Relaxed structures from a DFT study of interstitial Cu at the extrinsic stacking fault on (111) in Si (Fd-3m)

They can include metastable forms, forms that only their symmetry keeps from distorting, and reference structures, such as a clean host or a free molecule. Many lattices were held, and may come from another functional. Learned potentials proposed many of the starting structures, and made any amorphous part.

A periodic cell with the fault and a point defect at one site (1 Cu and 240 Si atoms, charge +1), relaxed in r2SCAN:
241
Lattice="11.54 -6.6626 0 0 13.3252 0 0 0 31.4439" pbc="T T T"
Cu 3.06 1.765 1.095
Si 5.776 -3.332 2.34
Si 9.608 -3.329 2.345
Si 0.013 0.007 2.336
Si 7.722 0.014 2.333
Si 9.626 3.339 2.339
Si 0.003 6.667 2.34
Si 3.873 6.68 2.333
Si 7.705 6.665 2.339
Si 1.922 9.985 2.345
Si 3.879 -0.062 2.385
Si 5.791 3.343 2.353
Si 1.886 3.389 2.385
Si 11.526 -4.44 3.14
Si 5.829 -1.118 3.139
Si 9.629 -1.111 3.134
Si 7.711 2.227 3.135
Si 1.947 5.606 3.138
Si 5.784 5.563 3.135
Si 9.628 5.558 3.129
Si -0.001 8.884 3.134
Si 3.853 8.893 3.134
Si 7.694 8.881 3.135
Si 1.918 12.201 3.14
Si 3.891 2.246 3.225
Si 11.53 -4.439 5.494
Si 5.775 -1.112 5.494
Si 9.616 -1.11 5.488
Si 7.696 2.225 5.489
Si 11.536 2.219 5.489
Si 1.924 5.557 5.493
Si 5.774 5.553 5.489
Si 9.62 5.554 5.484
Si 3.847 8.883 5.488
Si 7.69 8.882 5.489
Si 1.92 12.206 5.494
Si 3.831 2.212 5.562
Si 3.849 -2.223 6.273
Si 7.697 -2.224 6.276
Si 1.898 1.096 6.288
Si 5.78 1.106 6.283
Si 9.615 1.109 6.275
Si -0.001 4.445 6.273
Si 7.697 4.444 6.273
Si 11.536 4.438 6.276
Si 3.848 4.453 6.283
Si 1.922 7.778 6.276
Si 5.768 7.773 6.275
Si 9.611 7.772 6.276
Si 9.615 -5.551 8.63
Si 3.848 -2.22 8.628
Si 7.694 -2.221 8.63
Si 1.918 1.109 8.641
Si 5.772 1.111 8.637
Si 9.616 1.111 8.63
Si 0 4.444 8.628
Si 3.847 4.445 8.637
Si 7.695 4.444 8.628
Si 11.539 4.442 8.63
Si 1.923 7.775 8.63
Si 5.769 7.774 8.63
Si 5.77 -3.33 9.412
Si 9.618 -3.33 9.411
Si 3.846 0 9.413
Si 7.695 -0.001 9.415
Si 1.922 3.333 9.413
Si 5.772 3.334 9.412
Si 9.616 3.332 9.412
Si 0 6.665 9.412
Si 3.846 6.667 9.414
Si 7.692 6.664 9.412
Si 11.535 6.661 9.417
Si 1.924 9.996 9.411
Si 11.537 -6.662 11.768
Si 5.769 -3.33 11.764
Si 9.616 -3.329 11.764
Si 3.846 0.001 11.765
Si 7.693 0.001 11.766
Si 1.922 3.333 11.765
Si 5.77 3.333 11.765
Si 9.616 3.333 11.764
Si -0.001 6.664 11.764
Si 3.845 6.665 11.766
Si 7.692 6.664 11.764
Si 1.923 9.996 11.764
Si 7.693 -4.44 12.549
Si 3.846 2.223 12.549
Si 0 8.885 12.549
Si 1.922 -1.109 12.55
Si 5.769 -1.109 12.55
Si 9.617 -1.109 12.55
Si -0.001 2.222 12.551
Si 7.693 2.222 12.55
Si 1.922 5.554 12.55
Si 5.769 5.554 12.55
Si 9.614 5.553 12.552
Si 3.846 8.886 12.55
Si 7.693 -4.44 14.922
Si 1.923 -1.109 14.923
Si 5.769 -1.109 14.923
Si 9.616 -1.109 14.923
Si 0 2.223 14.923
Si 3.846 2.223 14.923
Si 7.693 2.223 14.923
Si 1.923 5.554 14.923
Si 5.769 5.554 14.923
Si 9.616 5.554 14.924
Si 0 8.885 14.922
Si 3.846 8.885 14.923
Si 5.77 -3.33 15.708
Si 9.616 -3.33 15.708
Si -0.001 0.002 15.708
Si 3.846 0.002 15.708
Si 7.693 0.001 15.707
Si 1.923 3.333 15.708
Si 5.769 3.333 15.707
Si 9.616 3.332 15.708
Si -0.001 6.664 15.707
Si 3.846 6.664 15.707
Si 7.692 6.665 15.708
Si 1.923 9.996 15.708
Si 5.77 -3.33 18.058
Si 9.617 -3.33 18.058
Si 0 0.001 18.058
Si 3.846 0.001 18.058
Si 7.693 0.001 18.058
Si 1.923 3.332 18.058
Si 5.77 3.333 18.058
Si 9.617 3.332 18.058
Si 0 6.664 18.058
Si 3.847 6.664 18.058
Si 7.693 6.664 18.058
Si 1.923 9.995 18.058
Si 9.616 -5.551 18.843
Si 3.847 -2.22 18.843
Si 7.693 -2.22 18.843
Si 1.923 1.111 18.844
Si 5.77 1.112 18.842
Si 9.616 1.111 18.843
Si 0 4.443 18.843
Si 3.846 4.443 18.842
Si 7.694 4.443 18.842
Si 1.923 7.774 18.843
Si 5.769 7.774 18.843
Si 0 11.106 18.843
Si 9.617 -5.552 21.215
Si 3.847 -2.221 21.216
Si 7.693 -2.221 21.215
Si 1.923 1.11 21.217
Si 5.77 1.111 21.215
Si 9.616 1.111 21.216
Si 0 4.442 21.216
Si 3.847 4.442 21.215
Si 7.695 4.443 21.214
Si 1.923 7.773 21.215
Si 5.77 7.773 21.216
Si 0 11.105 21.215
Si 5.77 -3.331 22.001
Si 9.617 -3.33 22
Si -0.001 0 22.002
Si 3.847 0 22.001
Si 7.693 0 22.001
Si 1.923 3.332 22.001
Si 5.772 3.333 21.999
Si 9.617 3.332 22.001
Si 0 6.663 22.001
Si 3.846 6.662 22.001
Si 7.694 6.663 22.001
Si 1.924 9.994 22
Si 5.774 3.333 24.35
Si 9.616 -3.331 24.353
Si 3.847 -0.001 24.354
Si 7.691 -0.001 24.353
Si 1.923 3.331 24.354
Si 9.618 3.331 24.353
Si -0.001 6.663 24.354
Si 3.846 6.66 24.353
Si 7.694 6.663 24.353
Si 11.537 6.661 24.355
Si 1.924 9.992 24.353
Si 5.77 9.992 24.354
Si 7.694 -4.442 25.136
Si 5.769 -1.113 25.137
Si 9.615 -1.11 25.134
Si -0.001 2.22 25.133
Si 3.851 2.223 25.128
Si 7.695 2.22 25.134
Si 1.922 5.552 25.137
Si 5.771 5.553 25.134
Si 9.614 5.55 25.139
Si 0.001 8.884 25.136
Si 3.847 8.881 25.134
Si 1.923 12.213 25.133
Si 7.696 -4.442 27.49
Si 11.535 -4.442 27.488
Si 5.771 -1.115 27.492
Si 9.611 -1.107 27.488
Si 3.867 2.232 27.481
Si 7.7 2.221 27.488
Si 9.613 5.549 27.494
Si 1.921 5.554 27.492
Si 5.775 5.556 27.488
Si 0.002 8.884 27.49
Si 3.848 8.876 27.488
Si 1.921 12.209 27.488
Si 1.941 1.12 28.231
Si 7.694 -2.223 28.277
Si 11.534 -2.22 28.267
Si 5.78 1.108 28.269
Si 9.621 1.112 28.276
Si 3.85 4.45 28.268
Si 7.69 4.438 28.281
Si 11.537 4.441 28.278
Si 1.923 7.773 28.277
Si 5.774 7.774 28.276
Si 9.616 7.768 28.278
Si 3.845 11.097 28.267
Si 7.68 -2.222 30.632
Si 11.463 -2.205 30.62
Si 1.885 1.087 30.574
Si 5.787 1.099 30.623
Si 9.617 1.114 30.631
Si 7.681 4.433 30.638
Si 11.525 4.434 30.632
Si 3.847 4.461 30.623
Si 1.917 7.761 30.632
Si 5.774 7.769 30.631
Si 9.603 7.762 30.632
Si 3.823 11.028 30.62
Si 9.584 -3.35 31.435
Si 3.888 -0.085 31.374
Si 7.706 -0.005 31.424
Si 11.533 0.004 31.429
Si 5.752 3.32 31.433
Si 9.605 3.328 31.428
Si 1.871 3.408 31.374
Si 3.85 6.674 31.424
Si 7.686 6.652 31.428
Si 11.523 6.652 31.424
Si 1.892 9.973 31.435
Si 5.77 9.984 31.429

A periodic cell with the fault and a point defect at one site (1 Cu and 240 Si atoms, charge +1), relaxed in r2SCAN:
241
Lattice="11.54 -6.6626 0 0 13.3252 0 0 0 31.4439" pbc="T T T"
Si 9.616 -3.333 2.342
Si 3.846 -0.002 2.342
Si 7.692 -0.002 2.342
Si 1.922 3.33 2.342
Si 5.769 3.33 2.341
Si 9.616 3.33 2.341
Si -0.001 6.661 2.342
Si 3.846 6.661 2.342
Si 7.692 6.661 2.341
Si 11.539 6.661 2.342
Si 1.922 9.992 2.342
Si 5.769 9.992 2.342
Si 5.769 -1.112 3.124
Si 9.616 -1.112 3.124
Si -0.001 2.219 3.124
Si 3.846 2.219 3.123
Si 7.693 2.219 3.124
Si 1.922 5.551 3.124
Si 5.769 5.551 3.124
Si 9.616 5.55 3.124
Si -0.001 8.882 3.124
Si 3.846 8.882 3.124
Si 7.692 8.882 3.124
Si 1.922 12.213 3.124
Si 5.769 -1.112 5.479
Si 9.616 -1.112 5.479
Si -0.001 2.219 5.479
Si 3.846 2.219 5.478
Si 7.693 2.219 5.479
Si 1.922 5.55 5.479
Si 5.769 5.55 5.479
Si 9.616 5.55 5.479
Si -0.001 8.882 5.479
Si 3.846 8.881 5.479
Si 7.692 8.882 5.479
Si 1.923 12.213 5.479
Si 7.693 -2.223 6.261
Si 1.923 1.109 6.261
Si 5.769 1.109 6.261
Si 9.616 1.109 6.261
Si -0.001 4.44 6.261
Si 3.846 4.44 6.261
Si 7.693 4.44 6.261
Si 1.922 7.771 6.261
Si 5.769 7.771 6.261
Si 9.616 7.771 6.261
Si -0.001 11.103 6.261
Si 3.846 11.102 6.261
Si 9.616 -5.553 8.616
Si 7.693 -2.222 8.616
Si 1.923 1.109 8.616
Si 5.77 1.109 8.616
Si 9.616 1.11 8.616
Si -0.001 4.441 8.616
Si 3.846 4.441 8.616
Si 7.693 4.441 8.616
Si 1.922 7.772 8.616
Si 5.77 7.772 8.616
Si 0 11.103 8.616
Si 3.846 11.103 8.616
Si 9.616 -3.332 9.398
Si 0 -0.001 9.397
Si 3.846 -0.001 9.397
Si 7.693 -0.001 9.397
Si 1.923 3.331 9.397
Si 5.77 3.331 9.397
Si 9.616 3.331 9.398
Si -0.001 6.662 9.398
Si 3.846 6.662 9.397
Si 7.693 6.662 9.398
Si 1.923 9.993 9.398
Si 5.769 9.993 9.398
Si 3.846 -0.002 11.749
Si 1.922 3.332 11.749
Si 5.771 3.332 11.749
Si 5.77 -3.332 11.752
Si 9.616 -3.331 11.752
Si -0.001 0 11.75
Si 7.693 0 11.75
Si 9.617 3.331 11.752
Si -0.001 6.663 11.752
Si 3.846 6.663 11.75
Si 7.694 6.663 11.752
Si 1.923 9.993 11.751
Si 7.693 -4.442 12.539
Si 1.923 -1.111 12.536
Si 5.771 -1.111 12.536
Si 9.616 -1.11 12.539
Si -0.001 2.221 12.536
Si 3.846 2.221 12.53
Si 7.694 2.221 12.536
Si 1.923 5.553 12.536
Si 5.77 5.553 12.536
Si 9.617 5.553 12.539
Si 0 8.884 12.539
Si 3.846 8.883 12.539
Si 7.694 -4.441 14.912
Si 11.537 -4.44 14.909
Si 5.772 -1.112 14.909
Si 9.618 -1.11 14.913
Si 3.847 2.222 14.902
Si 7.697 2.222 14.909
Si 1.922 5.556 14.909
Si 5.772 5.556 14.909
Si 9.617 5.553 14.914
Si 0.001 8.885 14.912
Si 3.847 8.885 14.913
Si 1.922 12.213 14.909
Si 5.77 -3.331 15.7
Si 9.616 -3.33 15.7
Si 0.003 0.003 15.697
Si 3.847 0.001 15.683
Si 7.692 0.002 15.696
Si 1.924 3.332 15.683
Si 5.769 3.332 15.683
Si 9.618 3.333 15.7
Si 0 6.665 15.7
Si 3.847 6.662 15.697
Si 7.694 6.665 15.7
Si 1.924 9.994 15.7
Si 5.771 -3.327 18.049
Si 9.62 -3.331 18.05
Si 3.849 -0.013 18.033
Si 7.724 -0.013 18.048
Si 1.913 3.34 18.033
Si 5.782 3.338 18.034
Si 9.616 3.333 18.049
Si 0.004 6.663 18.05
Si 3.849 6.695 18.048
Si 7.692 6.663 18.05
Si 11.517 6.651 18.049
Si 1.924 9.998 18.05
Si 9.61 -5.547 18.847
Si 7.696 -2.227 18.847
Si 11.538 -2.217 18.847
Si 1.913 1.105 18.823
Si 5.787 1.101 18.821
Si 9.627 1.116 18.847
Si 7.696 4.445 18.847
Si 3.846 4.461 18.821
Si 1.919 7.78 18.847
Si 5.778 7.781 18.847
Si 0 11.099 18.847
Si 3.847 11.102 18.847
Cu 3.871 2.234 20.038
Si 9.609 -5.547 21.219
Si 7.695 -2.227 21.219
Si 11.537 -2.217 21.22
Si 1.912 1.105 21.244
Si 5.788 1.1 21.246
Si 9.627 1.117 21.219
Si 7.696 4.445 21.219
Si 3.846 4.462 21.246
Si 1.918 7.781 21.219
Si 5.778 7.781 21.219
Si -0.001 11.099 21.219
Si 3.847 11.102 21.219
Si 5.771 -3.326 22.018
Si 9.619 -3.331 22.018
Si 3.848 -0.012 22.034
Si 7.724 -0.013 22.019
Si 1.912 3.34 22.034
Si 5.782 3.338 22.034
Si 9.615 3.333 22.017
Si 0.004 6.663 22.018
Si 3.848 6.696 22.018
Si 7.692 6.663 22.017
Si 11.516 6.651 22.017
Si 1.923 9.999 22.018
Si 5.77 -3.331 24.37
Si 9.615 -3.33 24.37
Si 0.001 0.003 24.372
Si 3.846 0.002 24.387
Si 7.691 0.002 24.373
Si 11.539 0.002 24.37
Si 1.923 3.332 24.387
Si 5.768 3.332 24.387
Si 9.617 3.333 24.37
Si 3.846 6.662 24.372
Si 7.693 6.665 24.37
Si 1.922 9.994 24.37
Si 7.693 -4.441 25.154
Si 11.536 -4.44 25.157
Si 5.772 -1.112 25.157
Si 9.617 -1.11 25.153
Si 3.846 2.222 25.164
Si 7.696 2.222 25.157
Si 1.921 5.556 25.157
Si 5.771 5.556 25.156
Si 9.615 5.553 25.152
Si -0.001 8.885 25.154
Si 3.846 8.886 25.153
Si 1.921 12.213 25.157
Si 7.692 -4.441 27.509
Si 11.538 -4.442 27.512
Si 1.922 -1.11 27.512
Si 5.77 -1.11 27.512
Si 9.615 -1.109 27.509
Si 3.845 2.221 27.518
Si 7.693 2.221 27.512
Si 11.539 2.222 27.509
Si 1.923 5.554 27.512
Si 5.769 5.554 27.511
Si 9.617 5.553 27.508
Si 3.845 8.883 27.509
Si 9.615 -5.552 28.293
Si 3.846 -2.221 28.292
Si 7.693 -2.221 28.294
Si 11.539 -2.22 28.292
Si 1.921 1.11 28.295
Si 5.77 1.11 28.295
Si 9.617 1.111 28.293
Si 3.846 4.443 28.295
Si 7.693 4.443 28.292
Si 11.538 4.442 28.293
Si 1.922 7.775 28.293
Si 5.769 7.774 28.293
Si 7.692 -2.222 30.648
Si 11.539 -2.221 30.647
Si 1.922 1.109 30.65
Si 5.769 1.109 30.65
Si 9.616 1.11 30.648
Si 3.846 4.442 30.649
Si 7.693 4.441 30.647
Si 11.539 4.441 30.648
Si 1.922 7.773 30.648
Si 5.769 7.773 30.648
Si 9.615 7.772 30.648
Si 3.846 11.103 30.648
Si 5.769 -3.332 31.431
Si 9.616 -3.332 31.431
Si 3.846 -0.001 31.431
Si 7.693 -0.001 31.431
Si 1.922 3.331 31.431
Si 5.769 3.331 31.43
Si 9.616 3.33 31.43
Si -0.001 6.662 31.431
Si 3.846 6.663 31.431
Si 7.692 6.662 31.431
Si 11.538 6.661 31.431
Si 1.922 9.993 31.431

A periodic cell with the fault and a point defect at one site (1 Cu and 240 Si atoms, charge +1), relaxed in r2SCAN:
241
Lattice="11.54 -6.6626 0 0 13.3252 0 0 0 31.4439" pbc="T T T"
Si 9.611 -3.334 2.342
Si 3.841 -0.004 2.342
Si 7.687 -0.003 2.342
Si 11.535 -0.004 2.343
Si 1.917 3.328 2.343
Si 5.764 3.328 2.342
Si 9.61 3.328 2.343
Si 3.84 6.659 2.343
Si 7.687 6.659 2.344
Si 11.533 6.658 2.345
Si 1.918 9.99 2.342
Si 5.764 9.992 2.344
Si 11.534 -4.445 3.124
Si 5.764 -1.113 3.125
Si 9.611 -1.114 3.123
Si 3.84 2.217 3.123
Si 7.687 2.217 3.124
Si 11.534 2.217 3.123
Si 1.918 5.548 3.125
Si 5.764 5.548 3.125
Si 9.61 5.548 3.126
Si 3.841 8.88 3.124
Si 7.688 8.88 3.124
Si 1.918 12.211 3.124
Si 11.536 -4.446 5.478
Si 5.766 -1.114 5.479
Si 9.612 -1.114 5.477
Si 3.842 2.217 5.478
Si 7.689 2.217 5.478
Si 11.536 2.217 5.477
Si 1.919 5.548 5.479
Si 5.766 5.548 5.479
Si 9.612 5.548 5.48
Si 3.843 8.879 5.477
Si 7.69 8.879 5.478
Si 1.92 12.21 5.478
Si 7.69 -2.226 6.259
Si 11.535 -2.225 6.259
Si 1.92 1.106 6.259
Si 5.766 1.106 6.26
Si 9.613 1.106 6.259
Si 3.843 4.437 6.26
Si 7.689 4.437 6.261
Si 11.537 4.437 6.259
Si 1.919 7.769 6.259
Si 5.767 7.769 6.26
Si 9.613 7.769 6.259
Si 3.843 11.099 6.259
Si 7.692 -2.226 8.612
Si 11.537 -2.224 8.613
Si 1.922 1.106 8.614
Si 5.769 1.106 8.614
Si 9.616 1.107 8.613
Si 3.845 4.438 8.614
Si 7.692 4.438 8.615
Si 1.92 7.769 8.612
Si 5.769 7.769 8.614
Si 9.616 7.77 8.613
Si 0 11.101 8.613
Si 3.845 11.098 8.613
Si 9.615 -3.335 9.396
Si 3.846 -0.007 9.392
Si 7.693 -0.006 9.392
Si 11.539 -0.004 9.396
Si 1.92 3.329 9.392
Si 5.769 3.327 9.394
Si 9.618 3.328 9.393
Si 3.844 6.66 9.392
Si 7.694 6.66 9.393
Si 1.922 9.989 9.396
Si 5.769 9.99 9.396
Si -0.001 13.321 9.394
Si 9.615 -3.335 11.749
Si 3.846 -0.01 11.743
Si 7.695 -0.008 11.743
Si 1.918 3.33 11.743
Si 5.77 3.327 11.747
Si 9.622 3.33 11.745
Si 0 6.659 11.75
Si 3.844 6.663 11.744
Si 7.697 6.662 11.745
Si 1.923 9.989 11.749
Si 5.77 9.99 11.75
Si 0 13.321 11.746
Si 11.538 -4.446 12.532
Si 5.772 -1.114 12.534
Si 9.618 -1.114 12.536
Si 3.84 2.213 12.516
Si 7.7 2.214 12.519
Si 1.925 5.55 12.535
Si 9.618 5.549 12.535
Si 5.77 5.556 12.52
Si 0.001 8.88 12.537
Si 3.847 8.881 12.537
Si 7.694 8.881 12.537
Si 1.922 12.21 12.532
Si 11.533 -4.445 14.904
Si 5.772 -1.115 14.908
Si 9.619 -1.114 14.911
Si 3.817 2.202 14.885
Si 7.712 2.209 14.889
Si 1.922 5.554 14.909
Si 5.771 5.571 14.89
Si 9.62 5.553 14.909
Si 0 8.882 14.911
Si 3.845 8.885 14.911
Si 7.693 8.882 14.911
Si 1.918 12.209 14.904
Si 5.758 3.322 15.576
Si 9.615 -3.333 15.7
Si 0.003 0.001 15.7
Si 3.843 -0.012 15.687
Si 7.695 -0.003 15.697
Si 1.913 3.332 15.687
Si 9.619 3.335 15.698
Si 0 6.662 15.699
Si 3.846 6.663 15.698
Si 7.698 6.661 15.698
Si 1.922 9.992 15.7
Si 5.77 9.992 15.699
Si 5.821 3.362 17.89
Si 5.775 -3.317 18.05
Si 3.831 -0.012 18.036
Si 1.904 3.326 18.036
Si 0.013 6.662 18.049
Si 9.62 -3.33 18.051
Si 0.006 0.006 18.051
Si 7.74 -0.004 18.052
Si 9.631 3.338 18.051
Si 3.865 6.707 18.053
Si 7.704 6.674 18.051
Si 1.924 9.999 18.051
Si 9.627 -5.547 18.847
Si 7.701 -2.221 18.847
Si 11.536 -2.217 18.846
Si 1.929 1.116 18.846
Si 5.781 1.062 18.784
Si 9.643 1.123 18.847
Si 3.809 4.478 18.785
Si 7.704 4.45 18.832
Si 1.925 7.783 18.847
Si 5.792 7.792 18.848
Si 0.008 11.114 18.847
Si 3.846 11.102 18.846
Cu 5.154 2.976 20.035
Si 9.626 -5.546 21.221
Si 7.7 -2.22 21.22
Si 11.535 -2.215 21.22
Si 1.928 1.117 21.22
Si 9.641 1.125 21.218
Si 7.703 4.452 21.236
Si 1.924 7.784 21.219
Si 5.791 7.794 21.219
Si 0.007 11.115 21.22
Si 3.845 11.103 21.22
Si 5.78 1.063 21.283
Si 3.808 4.48 21.281
Si 5.774 -3.315 22.018
Si 9.619 -3.329 22.017
Si 0.005 0.008 22.016
Si 3.83 -0.01 22.031
Si 7.739 -0.002 22.014
Si 1.903 3.329 22.031
Si 9.63 3.34 22.017
Si 0.011 6.664 22.017
Si 3.863 6.709 22.015
Si 7.703 6.677 22.017
Si 1.923 10 22.017
Si 5.82 3.364 22.178
Si 11.538 -6.66 24.37
Si 5.766 -3.33 24.37
Si 9.611 -3.331 24.37
Si 3.838 -0.009 24.383
Si 7.691 0 24.371
Si 11.536 0.003 24.369
Si 1.908 3.335 24.382
Si 9.614 3.338 24.372
Si 3.842 6.667 24.372
Si 7.694 6.664 24.372
Si 1.918 9.995 24.37
Si 5.753 3.326 24.496
Si 7.688 -4.44 25.156
Si 11.529 -4.442 25.162
Si 5.768 -1.111 25.157
Si 9.615 -1.111 25.155
Si 3.812 2.205 25.182
Si 7.707 2.213 25.177
Si 11.535 2.222 25.155
Si 1.918 5.557 25.156
Si 5.766 5.575 25.177
Si 9.616 5.556 25.158
Si 3.842 8.889 25.156
Si 1.913 12.212 25.162
Si 11.532 -4.443 27.516
Si 5.766 -1.112 27.511
Si 9.611 -1.111 27.511
Si 3.833 2.216 27.531
Si 7.694 2.217 27.528
Si 11.534 2.221 27.511
Si 1.918 5.554 27.511
Si 5.764 5.559 27.529
Si 9.613 5.553 27.512
Si 3.841 8.883 27.511
Si 7.688 8.883 27.511
Si 1.916 12.213 27.516
Si 7.689 -2.222 28.294
Si 11.535 -2.221 28.294
Si 1.91 1.106 28.305
Si 5.765 1.107 28.298
Si 9.617 1.106 28.302
Si 3.839 4.443 28.298
Si 7.69 4.443 28.298
Si 11.534 4.44 28.297
Si 1.918 7.774 28.294
Si 5.764 7.779 28.303
Si 9.609 7.772 28.297
Si 3.842 11.104 28.294
Si 7.687 -2.223 30.649
Si 11.533 -2.222 30.649
Si 1.917 7.771 30.649
Si 3.841 11.102 30.649
Si 1.914 1.107 30.657
Si 5.763 1.108 30.651
Si 9.612 1.107 30.654
Si 3.839 4.44 30.652
Si 7.687 4.44 30.652
Si 11.533 4.439 30.651
Si 5.763 7.774 30.655
Si 9.609 7.771 30.651
Si 9.61 -3.333 31.431
Si 3.84 -0.003 31.433
Si 7.687 -0.003 31.432
Si 11.536 -0.003 31.433
Si 1.916 3.329 31.433
Si 5.763 3.329 31.432
Si 9.61 3.329 31.433
Si 3.84 6.661 31.433
Si 7.687 6.661 31.434
Si 11.531 6.659 31.436
Si 1.918 9.992 31.431
Si 5.764 9.994 31.434
